Relaxed structures from a DFT study of CH3N(C)CH2CH2N adsorbed on Al/Ni-terminated NiAl(110)

They can include metastable forms and reference structures, such as a clean host or a free molecule. Learned potentials proposed many of the starting structures, and made any amorphous part.

A slab (Al32C4H7N2Ni32), relaxed in rev-vdW-DF2 with the first 32 atoms held:
77
Lattice="9.9787 0 0 -3.3262 9.408 0 0 0 25" pbc="T T F"
Ni 0 0 6
Al 2.495 0 6
Ni 4.989 0 6
Al 7.484 0 6
Al -0.832 2.352 6
Ni 1.663 2.352 6
Al 4.158 2.352 6
Ni 6.652 2.352 6
Ni -1.663 4.704 6
Al 0.832 4.704 6
Ni 3.326 4.704 6
Al 5.821 4.704 6
Al -2.495 7.056 6
Ni 0 7.056 6
Al 2.495 7.056 6
Ni 4.989 7.056 6
Al 0.832 1.176 8.037
Ni 3.326 1.176 8.037
Al 5.821 1.176 8.037
Ni 8.316 1.176 8.037
Ni 0 3.528 8.037
Al 2.495 3.528 8.037
Ni 4.989 3.528 8.037
Al 7.484 3.528 8.037
Al -0.832 5.88 8.037
Ni 1.663 5.88 8.037
Al 4.158 5.88 8.037
Ni 6.653 5.88 8.037
Ni -1.663 8.232 8.037
Al 0.832 8.232 8.037
Ni 3.326 8.232 8.037
Al 5.821 8.232 8.037
Al 2.483 0.005 10.028
Ni 4.954 0.019 10.034
Al -0.833 2.36 10.036
Ni 1.654 2.356 10.044
Al 0.821 4.704 10.033
Ni 3.322 4.711 10.025
Al 5.821 4.702 10.045
Ni 8.311 4.7 10.043
Ni 0.019 0.004 10.052
Ni 6.656 2.33 10.062
Al 4.154 2.364 10.053
Ni 0.004 7.077 10.075
Al 2.498 7.072 10.076
Ni 4.966 7.063 10.078
Al 7.483 7.054 10.068
Al 4.145 9.398 10.076
Ni 3.199 1.221 12.001
Ni 8.35 1.214 11.956
Ni -0.005 3.538 11.98
Ni 5.012 3.549 11.978
Ni 1.636 5.819 11.952
Ni 6.651 5.838 11.983
Al 0.881 8.201 12.124
Ni 3.458 8.157 12.079
Al 5.869 8.221 12.147
Ni -1.644 8.253 12.092
Al 0.778 1.211 12.19
Al 5.797 1.208 12.155
Al 2.496 3.547 12.159
Al 7.488 3.522 12.198
Al 4.168 5.835 12.177
Al -0.834 5.873 12.165
C 2.538 0.016 13.307
N 2.14 9.09 13.251
N -0.452 9.26 14.597
H 4.125 1.514 14.736
C 2.041 9.132 14.699
H -1.974 7.881 14.997
C 4.084 0.488 15.132
H 2.029 8.11 15.124
H 6.227 0.253 15.151
H -0.332 7.25 15.284
C -0.981 8.139 15.38
H 4.021 0.516 16.231
H -1.042 8.428 16.44

A slab (Al32C4H7N2Ni32), relaxed in rev-vdW-DF2 with the first 32 atoms held:
77
Lattice="9.9787 0 0 -3.3262 9.408 0 0 0 25" pbc="T T F"
Ni 0 0 6
Al 2.495 0 6
Ni 4.989 0 6
Al 7.484 0 6
Al -0.832 2.352 6
Ni 1.663 2.352 6
Al 4.158 2.352 6
Ni 6.652 2.352 6
Ni -1.663 4.704 6
Al 0.832 4.704 6
Ni 3.326 4.704 6
Al 5.821 4.704 6
Al -2.495 7.056 6
Ni 0 7.056 6
Al 2.495 7.056 6
Ni 4.989 7.056 6
Al 0.832 1.176 8.037
Ni 3.326 1.176 8.037
Al 5.821 1.176 8.037
Ni 8.316 1.176 8.037
Ni 0 3.528 8.037
Al 2.495 3.528 8.037
Ni 4.989 3.528 8.037
Al 7.484 3.528 8.037
Al -0.832 5.88 8.037
Ni 1.663 5.88 8.037
Al 4.158 5.88 8.037
Ni 6.653 5.88 8.037
Ni -1.663 8.232 8.037
Al 0.832 8.232 8.037
Ni 3.326 8.232 8.037
Al 5.821 8.232 8.037
Ni 0.011 0.003 10.018
Ni 4.998 0.005 10.041
Al -0.827 2.347 10.027
Ni 1.654 2.356 10.017
Al 4.167 2.35 10.043
Ni 3.307 4.707 10.045
Al 5.829 4.685 10.042
Al -0.818 9.407 10.029
Ni 6.666 2.328 10.06
Ni -1.641 4.704 10.078
Al 0.835 4.702 10.068
Al -2.493 7.049 10.051
Ni 0.008 7.035 10.073
Al 2.499 7.061 10.068
Ni 4.983 7.06 10.063
Al 4.165 9.402 10.065
Ni 3.299 1.199 11.923
Ni -1.64 8.251 11.934
Ni 8.38 1.198 11.956
Ni -0.001 3.455 11.956
Ni 5.032 3.487 11.982
Ni 1.77 5.781 12.04
Ni 6.654 5.832 11.974
Ni 3.492 8.157 12.007
Al 4.22 5.811 12.138
Al 0.844 8.238 12.142
Al 0.856 1.155 12.169
Al 5.839 1.16 12.235
Al 2.535 3.48 12.156
Al 7.5 3.49 12.203
Al 5.901 8.219 12.155
Al -0.907 5.855 12.251
N 2.19 8.992 13.266
C 0.622 6.289 13.433
H 2.897 6.662 14.622
N 0.818 6.759 14.664
C 2.322 8.757 14.7
C 2.124 7.282 15.098
H 3.322 9.061 15.06
H -1.192 6.512 15.201
H 1.582 9.38 15.241
C -0.311 7.061 15.55
H -0.538 8.141 15.528
H 2.2 7.183 16.192
H -0.065 6.765 16.581

A slab (Al32C4H7N2Ni32), relaxed in rev-vdW-DF2 with the first 32 atoms held:
77
Lattice="9.9787 0 0 -3.3262 9.408 0 0 0 25" pbc="T T F"
Ni 0 0 6
Al 2.495 0 6
Ni 4.989 0 6
Al 7.484 0 6
Al -0.832 2.352 6
Ni 1.663 2.352 6
Al 4.158 2.352 6
Ni 6.652 2.352 6
Ni -1.663 4.704 6
Al 0.832 4.704 6
Ni 3.326 4.704 6
Al 5.821 4.704 6
Al -2.495 7.056 6
Ni 0 7.056 6
Al 2.495 7.056 6
Ni 4.989 7.056 6
Al 0.832 1.176 8.037
Ni 3.326 1.176 8.037
Al 5.821 1.176 8.037
Ni 8.316 1.176 8.037
Ni 0 3.528 8.037
Al 2.495 3.528 8.037
Ni 4.989 3.528 8.037
Al 7.484 3.528 8.037
Al -0.832 5.88 8.037
Ni 1.663 5.88 8.037
Al 4.158 5.88 8.037
Ni 6.653 5.88 8.037
Ni -1.663 8.232 8.037
Al 0.832 8.232 8.037
Ni 3.326 8.232 8.037
Al 5.821 8.232 8.037
Al 2.483 0.013 10.035
Al 0.867 4.749 9.999
Al 5.845 4.684 10.036
Ni 5.007 7.021 10.034
Ni 0 7.074 10.04
Ni 1.641 9.405 10.035
Ni -0.003 0.008 10.078
Al 4.168 2.343 10.068
Ni 6.683 2.337 10.08
Al 9.145 2.331 10.053
Ni 1.628 2.376 10.101
Ni -1.624 4.66 10.1
Ni 3.344 4.707 10.056
Al 2.498 7.048 10.066
Al 7.485 7.049 10.066
Al 4.145 9.372 10.053
Ni 3.267 1.145 12.003
Ni 5.113 3.505 12.001
Ni 0.201 3.786 12.046
Ni 6.677 5.777 12.001
Ni 3.321 8.179 12.002
Ni -1.671 8.315 11.995
Ni 8.188 0.928 12.089
Al 2.671 3.49 12.143
Ni 1.731 5.829 12.131
Al -0.887 6.006 12.109
Al 5.764 1.117 12.181
Al 0.725 1.247 12.173
Al 7.607 3.416 12.189
Al 4.212 5.844 12.181
Al 5.834 8.126 12.177
Al 0.831 8.226 12.164
N -0.791 2.403 13.07
C 0.78 4.911 13.417
C -0.644 2.473 14.542
N 0.51 4.728 14.704
H 8.409 4.42 14.828
H 0.285 1.961 14.862
H 8.496 1.937 15.023
C -0.638 3.894 15.119
H 2.007 6.057 15.284
C 1.177 5.511 15.745
H -0.62 3.826 16.217
H 0.47 6.231 16.192
H 1.557 4.844 16.534

A slab (Al32C4H7N2Ni32), relaxed in rev-vdW-DF2 with the first 32 atoms held:
77
Lattice="9.9787 0 0 -3.3262 9.408 0 0 0 25" pbc="T T F"
Ni 0 0 6
Al 2.495 0 6
Ni 4.989 0 6
Al 7.484 0 6
Al -0.832 2.352 6
Ni 1.663 2.352 6
Al 4.158 2.352 6
Ni 6.652 2.352 6
Ni -1.663 4.704 6
Al 0.832 4.704 6
Ni 3.326 4.704 6
Al 5.821 4.704 6
Al -2.495 7.056 6
Ni 0 7.056 6
Al 2.495 7.056 6
Ni 4.989 7.056 6
Al 0.832 1.176 8.037
Ni 3.326 1.176 8.037
Al 5.821 1.176 8.037
Ni 8.316 1.176 8.037
Ni 0 3.528 8.037
Al 2.495 3.528 8.037
Ni 4.989 3.528 8.037
Al 7.484 3.528 8.037
Al -0.832 5.88 8.037
Ni 1.663 5.88 8.037
Al 4.158 5.88 8.037
Ni 6.653 5.88 8.037
Ni -1.663 8.232 8.037
Al 0.832 8.232 8.037
Ni 3.326 8.232 8.037
Al 5.821 8.232 8.037
Al 7.472 0.004 10.043
Ni 1.664 2.331 10.033
Al 4.152 2.351 10.039
Ni 6.665 2.373 10.043
Ni 3.306 4.704 10.045
Al 5.811 4.724 10.04
Ni -0.005 7.061 10.016
Al 2.492 7.059 10.033
Ni 4.98 7.066 10.026
Al 7.477 7.07 10.046
Al -0.842 9.406 10.045
Ni 1.662 9.391 10.015
Ni 9.959 0.041 10.071
Al -0.823 2.371 10.104
Ni -1.653 4.688 10.09
Al 0.814 4.681 10.105
Ni 3.371 1.132 11.931
Ni 4.964 3.552 11.954
Ni 6.614 5.938 11.97
Ni 1.671 5.961 11.957
Ni 3.295 8.23 11.968
Ni -1.689 8.257 11.983
Ni 8.256 1.115 12.068
Al 5.787 1.18 12.124
Al 2.516 3.56 12.137
Al -0.858 5.964 12.145
Al 0.859 1.167 12.215
Al 7.372 3.613 12.155
Al 4.136 5.902 12.186
Al 0.815 8.242 12.18
Al 5.796 8.243 12.171
Ni -0.125 3.644 12.25
C 8.67 2.48 13.312
N 1.324 2.683 13.309
N 8.874 2.37 14.638
C 1.292 2.84 14.761
H 7.697 0.66 14.897
H -0.319 4.278 14.901
H 1.998 3.624 15.092
C -0.114 3.251 15.245
H 9.416 0.424 15.305
H 1.59 1.896 15.253
C 8.571 1.135 15.36
H -0.187 3.203 16.342
H 8.364 1.371 16.414

A slab (Al32C4H7N2Ni32), relaxed in rev-vdW-DF2 with the first 32 atoms held:
77
Lattice="9.9787 0 0 -3.3262 9.408 0 0 0 25" pbc="T T F"
Ni 0 0 6
Al 2.495 0 6
Ni 4.989 0 6
Al 7.484 0 6
Al -0.832 2.352 6
Ni 1.663 2.352 6
Al 4.158 2.352 6
Ni 6.652 2.352 6
Ni -1.663 4.704 6
Al 0.832 4.704 6
Ni 3.326 4.704 6
Al 5.821 4.704 6
Al -2.495 7.056 6
Ni 0 7.056 6
Al 2.495 7.056 6
Ni 4.989 7.056 6
Al 0.832 1.176 8.037
Ni 3.326 1.176 8.037
Al 5.821 1.176 8.037
Ni 8.316 1.176 8.037
Ni 0 3.528 8.037
Al 2.495 3.528 8.037
Ni 4.989 3.528 8.037
Al 7.484 3.528 8.037
Al -0.832 5.88 8.037
Ni 1.663 5.88 8.037
Al 4.158 5.88 8.037
Ni 6.653 5.88 8.037
Ni -1.663 8.232 8.037
Al 0.832 8.232 8.037
Ni 3.326 8.232 8.037
Al 5.821 8.232 8.037
Ni -0.001 0.006 10.042
Al 4.152 2.34 10.026
Al 9.129 2.334 10.014
Ni 0.023 7.028 10.038
Al -2.475 7.056 10.024
Ni 5.009 7.061 10.035
Ni 1.675 9.401 10.027
Al 7.497 0.016 10.077
Ni 1.645 2.372 10.079
Ni 6.655 2.384 10.071
Al 0.839 4.696 10.085
Ni 3.314 4.69 10.064
Al 5.811 4.718 10.057
Ni 8.325 4.669 10.093
Al 2.509 7.048 10.074
Al -0.811 9.391 10.05
Ni 3.378 1.172 11.984
Ni 4.928 3.488 11.96
Ni 6.696 5.938 11.968
Ni -1.618 8.174 11.982
Ni 3.361 8.236 11.988
Al 0.96 1.051 12.124
Al 5.843 1.156 12.13
Ni 8.444 1.164 12.071
Ni -0.027 3.286 12.092
Al -0.793 5.878 12.094
Al 2.49 3.514 12.195
Al 7.317 3.623 12.22
Ni 1.757 5.934 12.162
Al 4.22 5.882 12.161
Al 0.867 8.237 12.164
Al 5.851 8.228 12.174
C 0.828 4.606 13.213
N 8.539 2.69 13.269
N 0.617 4.613 14.564
C 8.907 2.711 14.67
H -0.27 1.979 14.882
H -1.445 4.826 14.954
H 2.272 5.831 14.958
C -0.63 4.096 15.155
H 8.037 2.423 15.292
C 1.283 5.621 15.384
H 0.706 6.567 15.39
H -0.487 4.057 16.246
H 1.383 5.255 16.416
